Relaxed structures: In0.5Ga0.5As/Al0.625Ga0.375As0.5Sb0.5 on InP(001)

Each layer is strained to the substrate's lattice, and an alloy is one quasirandom cell.

A superlattice of the two layers (Al13As36Ga23In12Sb12), relaxed in r2SCAN:
96
Lattice="8.3226 0 0 0 8.3226 0 0 0 35.2771" pbc="T T T"
Ga 8.292 4.194 0.649
Ga 4.178 4.257 0.583
Ga 4.16 8.226 0.638
In -0.001 8.302 0.78
As 2.092 4.18 1.943
As 6.216 4.256 2.029
As 2.227 8.306 2.132
As 6.097 8.215 2.169
In 2.149 2.14 3.593
In 6.178 2.117 3.585
In 2.116 6.183 3.626
Ga 6.192 6.191 3.572
As 8.197 6.231 4.988
As 0 2.074 5.078
As 4.277 6.124 5.122
As 4.167 2.193 5.249
Ga 4.208 4.199 6.645
In 8.284 4.184 6.614
In 4.2 8.283 6.636
In 8.277 8.283 6.615
As 2.184 4.262 8.036
As 6.144 4.158 8.153
As 2.074 8.211 8.151
As 6.243 0.003 8.268
Ga 2.122 6.197 9.544
In 2.118 2.112 9.558
Ga 6.204 2.119 9.575
Ga 6.213 6.204 9.555
As 0.002 6.125 10.853
As 8.216 2.197 10.965
As 4.171 6.232 10.976
As 4.27 2.08 11.085
In 8.278 8.285 12.341
Ga 4.195 4.191 12.405
Ga 8.285 4.202 12.379
Ga 4.215 8.283 12.397
As 2.168 0.004 13.727
As 2.071 4.16 13.694
As 6.246 4.272 13.824
As 6.165 8.214 13.898
In 2.082 2.081 15.29
In 6.241 2.103 15.327
In 2.096 6.244 15.276
Ga 6.225 6.223 15.344
As 4.232 6.236 16.808
As 8.252 6.262 16.777
As 0.014 2.076 16.901
As 4.147 2.078 16.885
Ga 0.056 4.209 18.177
Al 4.089 4.173 18.164
Ga 4.17 8.305 18.205
Al 8.312 8.293 18.216
As 2.087 4.201 19.585
As 2.088 8.29 19.565
As 6.231 8.294 19.604
Sb 6.235 4.17 19.686
Ga 2.084 2.076 20.908
Al 2.156 6.257 20.997
Ga 6.242 1.94 21.065
Ga 6.165 6.364 21.14
As 4.11 6.297 22.514
Sb 0.048 2.033 22.564
Sb 4.115 2.052 22.557
Sb 0.035 6.288 22.583
Al 4.149 4.304 23.955
Al 8.318 4.158 24.105
Al 4.045 8.205 24.077
Ga 0.123 0.001 24.209
Sb 2.123 4.193 25.63
Sb 6.186 4.206 25.629
As 2.129 8.277 25.628
Sb 6.217 8.294 25.61
Al 2.192 1.956 27.05
Al 6.11 2.078 27.166
Al 2.086 6.354 27.163
Al 6.249 6.262 27.278
As 4.11 2.034 28.582
Sb 0.029 2.056 28.583
As 0.046 6.293 28.595
As 4.126 6.288 28.575
Al 4.043 4.164 29.864
Ga 0.127 4.271 30.009
Ga 4.153 8.316 30.026
Al 0.013 8.222 30.128
As 2.149 4.194 31.424
Sb 6.202 4.192 31.372
As 6.209 8.272 31.438
As 2.119 8.3 31.462
Ga 6.234 1.995 32.8
Ga 2.11 2.094 32.788
Al 2.221 6.24 32.856
Ga 6.105 6.306 32.934
Sb 0 2.127 34.336
Sb 0.011 6.205 34.296
Sb 4.18 2.06 34.397
As 4.14 6.262 34.414
